Relaxed surfaces of PtCoNi2 (P4/mmm)

Miller indices refer to the conventional cell with roughly a = 3.6 Å, c = 3.6 Å. A slab's termination, or an adsorbate's site, needn't be the most stable one. Unless it was free, the lattice is the bulk crystal's, which may come from another functional.

A (111) slab (5 Co, 10 Ni and 5 Pt atoms, net moment 20.9 μB), relaxed in r2SCAN:
20
Lattice="5.1252 0 0 2.5626 4.4663 0 0 0 22.6153" pbc="T T F"
Pt 5.125 3.006 7.118
Ni 1.242 0.755 7.167
Ni 3.883 0.755 7.167
Co 2.563 3.046 7.151
Pt 2.563 1.526 9.22
Co 5.125 1.522 9.181
Ni 3.847 3.76 9.217
Ni 6.404 3.76 9.217
Co 2.563 0.055 11.308
Pt 5.125 0.055 11.308
Ni 3.844 2.288 11.308
Ni 6.407 2.288 11.308
Ni 1.284 0.817 13.399
Ni 3.841 0.817 13.399
Co 2.563 3.055 13.434
Pt 5.125 3.051 13.395
Ni 3.805 3.822 15.448
Ni 6.446 3.822 15.448
Co 5.125 1.531 15.464
Pt 2.563 1.571 15.497

A (221) slab (18 Co, 36 Ni and 18 Pt atoms, net moment 74.1 μB), relaxed in r2SCAN:
72
Lattice="5.1252 0 0 0 15.5036 0 0 0 25.1034" pbc="T T F"
Pt 0 15.489 7.176
Co 2.563 15.465 7.249
Ni 1.232 13.375 7.813
Ni 3.893 13.375 7.813
Ni 1.359 5.537 7.871
Ni 3.766 5.537 7.871
Pt 0 3.443 8.314
Pt 2.563 11.248 8.323
Co 2.563 3.479 8.367
Co 0 11.271 8.361
Ni 1.277 1.321 8.927
Ni 3.848 1.321 8.927
Ni 1.324 9.084 8.949
Ni 3.801 9.084 8.949
Pt 0 6.978 9.43
Co 2.563 6.975 9.403
Co 0 14.712 9.545
Pt 2.563 14.667 9.606
Ni 1.26 4.749 10.132
Ni 3.865 4.749 10.132
Ni 1.284 12.513 10.17
Ni 3.841 12.513 10.17
Co 0 2.574 10.744
Co 2.563 10.348 10.695
Pt 0 10.36 10.741
Pt 2.563 2.582 10.759
Ni 1.281 8.194 11.311
Ni 3.844 8.194 11.311
Ni 1.287 0.451 11.405
Ni 3.838 0.451 11.405
Pt 2.563 6.041 11.895
Co 0 6.063 11.902
Pt 0 13.809 11.97
Co 2.563 13.826 11.99
Ni 1.281 3.908 12.552
Ni 3.844 3.908 12.552
Ni 1.281 11.66 12.552
Ni 3.844 11.66 12.552
Co 0 9.493 13.113
Pt 2.563 9.51 13.133
Pt 0 1.774 13.209
Co 2.563 1.752 13.202
Ni 1.276 7.365 13.698
Ni 3.85 7.365 13.698
Ni 1.281 15.125 13.792
Ni 3.844 15.125 13.792
Pt 0 5.234 14.344
Co 2.563 5.241 14.359
Co 0 12.971 14.409
Pt 2.563 12.959 14.362
Ni 1.278 10.806 14.934
Ni 3.847 10.806 14.934
Ni 1.303 3.067 14.972
Ni 3.823 3.067 14.972
Pt 0 8.653 15.498
Co 2.563 8.607 15.558
Co 0 0.841 15.7
Pt 2.563 0.838 15.673
Ni 1.285 6.494 16.176
Ni 3.84 6.494 16.176
Ni 1.239 14.235 16.155
Ni 3.887 14.235 16.155
Co 0 4.337 16.736
Co 2.563 12.048 16.742
Pt 2.563 4.372 16.79
Pt 0 12.071 16.781
Ni 1.203 2.279 17.233
Ni 3.922 2.279 17.233
Ni 1.33 9.945 17.291
Ni 3.795 9.945 17.291
Pt 2.563 7.83 17.928
Co 0 7.854 17.854

A (212) slab (18 Co, 36 Ni and 18 Pt atoms, net moment 74 μB), relaxed in r2SCAN:
72
Lattice="5.1493 0 0 0.0479 15.3837 0 0 0 25.1371" pbc="T T F"
Ni 1.279 14.212 7.312
Co 4.006 14.213 7.31
Pt 2.598 0.917 7.742
Ni 0.029 0.892 7.781
Pt 0.061 8.578 7.774
Ni 2.634 8.605 7.833
Co 1.352 3.027 8.41
Ni 3.862 3.028 8.408
Ni 1.321 10.684 8.362
Co 3.972 10.672 8.391
Pt 0.05 5.129 8.904
Ni 0.074 12.772 8.901
Pt 2.649 12.77 8.852
Ni 2.625 5.093 8.956
Co 3.894 7.225 9.422
Ni 1.337 7.252 9.518
Co 1.358 14.966 9.514
Ni 3.919 14.977 9.577
Pt 0.038 1.725 10.182
Ni 2.619 1.742 10.16
Ni 0.073 9.374 10.162
Pt 2.642 9.392 10.173
Co 3.915 3.889 10.724
Co 1.364 11.552 10.739
Ni 1.337 3.879 10.766
Ni 3.942 11.555 10.75
Ni 0.067 6.046 11.344
Ni 2.663 13.673 11.346
Pt 2.644 6.045 11.353
Pt 0.089 13.697 11.353
Ni 1.352 0.438 11.972
Co 3.919 0.438 11.983
Ni 3.939 8.148 11.986
Co 1.372 8.158 11.977
Ni 0.072 2.585 12.569
Pt 2.647 2.585 12.569
Pt 0.096 10.277 12.569
Ni 2.671 10.277 12.569
Co 1.374 4.732 13.154
Ni 3.941 4.732 13.166
Ni 1.402 12.406 13.151
Co 3.969 12.396 13.16
Pt 0.103 6.857 13.784
Ni 2.678 6.881 13.792
Ni 0.124 14.508 13.793
Pt 2.697 14.509 13.784
Co 1.378 1.281 14.413
Ni 3.956 1.291 14.371
Ni 1.399 8.999 14.387
Co 3.977 9.002 14.398
Pt 0.105 3.445 14.955
Ni 2.674 3.428 14.977
Ni 0.118 11.18 14.975
Pt 2.699 11.162 14.964
Ni 1.422 5.577 15.56
Co 3.983 5.588 15.623
Ni 4.004 13.302 15.619
Co 1.447 13.329 15.716
Pt 0.094 0.041 16.233
Ni 2.668 0.077 16.181
Ni 0.118 7.782 16.236
Pt 2.692 7.784 16.285
Ni 1.431 2.142 16.729
Co 3.941 2.143 16.727
Co 1.369 9.882 16.746
Ni 4.021 9.87 16.775
Ni 2.707 11.949 17.304
Ni 0.115 4.278 17.356
Pt 2.695 4.254 17.395
Pt 0.13 11.976 17.363
Co 1.335 6.341 17.827
Ni 4.062 6.342 17.825

A (101) slab (8 Co, 16 Ni and 8 Pt atoms, net moment 32.8 μB), relaxed in r2SCAN:
32
Lattice="5.1493 0 0 0 7.2482 0 0 0 24.5181" pbc="T T F"
Ni 1.251 5.436 7.333
Co 3.95 5.436 7.36
Ni 0.044 0.001 8.44
Pt 2.606 0.055 8.38
Ni 0.044 3.623 8.44
Pt 2.606 3.569 8.38
Co 1.301 1.812 9.626
Co 1.321 5.436 9.633
Ni 3.904 1.812 9.685
Ni 3.851 5.436 9.742
Pt 0.038 0.004 10.996
Ni 2.607 0.032 10.966
Pt 0.038 3.62 10.996
Ni 2.607 3.592 10.966
Co 3.924 5.436 12.248
Ni 1.343 1.812 12.263
Co 3.92 1.812 12.27
Ni 1.352 5.436 12.255
Pt 2.657 3.628 13.522
Pt 2.657 7.244 13.522
Ni 0.088 3.656 13.552
Ni 0.088 7.216 13.552
Ni 3.993 1.812 14.776
Ni 3.94 5.436 14.833
Co 1.373 1.812 14.885
Co 1.393 5.436 14.892
Ni 2.65 3.625 16.078
Pt 0.089 3.679 16.138
Pt 0.089 7.194 16.138
Ni 2.65 7.247 16.078
Ni 1.443 1.812 17.185
Co 3.893 1.812 17.158
